Relaxed structures from a DFT study of interstitial N in SiC (F-43m); 3C polytype

They can include metastable forms, forms that only their symmetry keeps from distorting, and reference structures, such as a clean host or a free molecule. Many lattices were held, and may come from another functional. Learned potentials proposed many of the starting structures, and made any amorphous part.

A supercell with the defect (108 C, 1 N and 108 Si atoms, charge +2, net moment 1 μB), relaxed in HSE06:
217
Lattice="0 13.0701 0 -13.0701 0 0 0 0 13.0701" pbc="T T T"
Si -13.067 -0.001 0.003
Si -8.718 0.001 0.002
Si -10.892 2.179 0.001
Si -6.537 2.177 0.003
Si -2.171 2.176 0.007
Si -13.068 4.356 0.002
Si -8.714 4.357 0.001
Si -4.354 4.354 0.005
Si -10.893 6.537 0.001
Si -6.537 6.537 0.005
Si -2.177 6.536 0.001
Si -13.069 8.713 0.001
Si -8.721 8.717 0.006
Si -4.354 8.716 0.003
Si -10.894 10.892 0.003
Si -6.539 10.899 0.011
Si -2.173 10.89 0.002
Si -4.353 13.063 0.012
C -11.981 1.092 1.089
C -7.628 1.092 1.087
C -3.264 1.091 1.091
C -9.803 3.271 1.087
C -5.446 3.267 1.089
C -1.088 3.271 1.091
C -11.981 5.446 1.089
C -7.624 5.446 1.089
C -3.267 5.446 1.089
C -9.803 7.622 1.091
C -5.445 7.625 1.089
C -1.089 7.622 1.088
C -11.981 9.801 1.089
C -7.627 9.801 1.091
C -3.264 9.801 1.087
C -9.805 11.981 1.089
C -5.446 11.981 1.089
C -1.087 11.981 1.089
Si -10.894 -0.001 2.175
Si -2.173 0.001 2.176
Si -8.721 2.175 2.171
Si -4.355 2.177 2.175
Si 0.001 2.179 2.177
Si -10.894 4.356 2.176
Si -6.537 4.354 2.173
Si -2.178 4.357 2.177
Si -8.714 6.536 2.177
Si -4.355 6.537 2.173
Si 0.001 6.537 2.177
Si -10.894 8.713 2.176
Si -6.537 8.716 2.175
Si -2.171 8.716 2.172
Si -13.067 10.892 2.176
Si -8.719 10.891 2.176
Si -4.353 10.899 2.166
Si -6.539 13.063 2.166
C -5.441 1.071 3.249
C -5.451 9.821 3.249
C -9.806 1.091 3.263
C -1.088 1.091 3.266
C -11.983 3.271 3.266
C -7.626 3.263 3.264
C -3.268 3.271 3.273
C -9.802 5.447 3.267
C -5.446 5.445 3.267
C -1.095 5.446 3.273
C -11.979 7.622 3.267
C -7.624 7.622 3.273
C -3.268 7.629 3.265
C -9.804 9.8 3.265
C -1.086 9.801 3.264
C -11.981 11.981 3.265
C -7.63 11.983 3.259
C -3.262 11.979 3.259
Si -6.548 2.129 4.311
Si -10.899 2.175 4.348
Si -8.729 4.347 4.34
Si -4.365 4.355 4.343
Si -6.529 6.535 4.345
Si -2.169 6.548 4.347
Si -13.064 8.717 4.349
Si -4.347 8.762 4.313
Si -6.54 10.903 4.345
Si -2.167 10.9 4.345
Si -8.725 13.062 4.345
Si -4.352 13.059 4.345
Si -13.068 0.001 4.352
Si -2.175 2.175 4.353
Si 0.001 4.356 4.356
Si -10.893 6.536 4.355
Si -8.718 8.717 4.352
Si -10.894 10.891 4.35
C -11.983 1.091 5.442
C -7.632 1.077 5.438
C -3.257 1.072 5.436
C -5.432 3.201 5.4
C -9.806 3.263 5.444
C -1.095 3.271 5.446
C -11.981 5.446 5.446
C -9.797 7.622 5.446
C -1.087 7.629 5.446
C -5.455 7.686 5.403
C -11.979 9.801 5.442
C -7.634 9.819 5.436
C -3.26 9.815 5.438
C -9.811 11.983 5.44
C -5.446 11.981 5.44
C -1.081 11.979 5.44
C -7.609 5.434 5.461
C -3.301 5.456 5.479
Si -6.679 4.122 6.389
Si -4.225 6.776 6.404
Si -8.758 2.13 6.522
Si -4.345 2.126 6.524
Si -13.067 2.176 6.533
Si -10.897 4.354 6.533
Si -2.165 4.355 6.544
Si -13.065 6.537 6.533
Si -8.724 6.535 6.541
Si -10.895 8.716 6.532
Si -6.547 8.764 6.524
Si -2.135 8.762 6.524
Si -13.058 10.899 6.531
Si -8.725 10.903 6.53
Si -4.351 10.903 6.529
Si -10.904 13.063 6.531
Si -6.541 13.058 6.529
Si -2.166 13.059 6.53
C -9.821 1.071 7.629
C -5.446 1.076 7.624
C -1.07 1.07 7.62
C -7.669 3.202 7.638
C -3.221 3.2 7.61
C -11.981 3.267 7.624
C -5.444 4.857 7.622
C -9.803 5.446 7.624
C -1.089 5.445 7.625
N -5.448 6.118 7.627
C -11.981 7.625 7.624
C -7.668 7.687 7.615
C -3.224 7.686 7.634
C -9.821 9.822 7.619
C -5.446 9.816 7.624
C -1.071 9.821 7.629
C -11.981 11.981 7.624
C -7.63 11.981 7.624
C -3.261 11.981 7.624
Si -6.545 2.127 8.724
Si -2.133 2.129 8.726
Si -10.895 2.177 8.715
Si -13.065 4.354 8.716
Si -8.727 4.356 8.705
Si -10.896 6.537 8.715
Si -2.166 6.535 8.707
Si -13.067 8.716 8.716
Si -8.758 8.763 8.723
Si -4.345 8.764 8.725
Si -10.904 10.899 8.717
Si -6.541 10.903 8.719
Si -2.166 10.903 8.718
Si -13.057 13.063 8.717
Si -8.725 13.059 8.718
Si -4.351 13.059 8.719
Si -6.668 6.777 8.846
Si -4.21 4.123 8.856
C -11.978 1.091 9.806
C -7.634 1.072 9.812
C -3.26 1.077 9.81
C -5.459 3.203 9.846
C -9.797 3.271 9.802
C -1.085 3.263 9.804
C -11.981 5.446 9.803
C -3.282 5.434 9.787
C -7.593 5.457 9.77
C -9.806 7.63 9.803
C -1.094 7.622 9.802
C -5.437 7.687 9.846
C -11.982 9.801 9.806
C -7.632 9.815 9.81
C -3.258 9.819 9.812
C -9.811 11.979 9.808
C -5.445 11.981 9.808
C -1.081 11.983 9.808
Si -10.893 0.001 10.897
Si -4.344 2.13 10.936
Si -13.063 2.175 10.899
Si -8.716 2.175 10.895
Si -2.162 4.347 10.908
Si -10.893 4.357 10.892
Si -6.526 4.356 10.904
Si -13.069 6.536 10.893
Si -8.724 6.548 10.901
Si -4.363 6.535 10.903
Si -10.898 8.717 10.899
Si -2.174 8.716 10.896
Si -6.546 8.763 10.936
Si -13.067 10.891 10.897
Si -8.725 10.9 10.903
Si -4.352 10.903 10.904
Si -6.54 13.059 10.903
Si -2.166 13.062 10.903
C -9.804 1.092 11.982
C -5.45 1.071 11.998
C -1.085 1.091 11.985
C -11.978 3.271 11.982
C -7.623 3.271 11.975
C -3.266 3.263 11.984
C -9.798 5.446 11.976
C -5.445 5.446 11.981
C -1.089 5.447 11.981
C -11.982 7.622 11.981
C -7.625 7.629 11.984
C -3.268 7.621 11.975
C -9.806 9.802 11.984
C -5.441 9.822 11.999
C -1.087 9.8 11.982
C -11.98 11.981 11.983
C -7.629 11.979 11.989
C -3.262 11.983 11.989
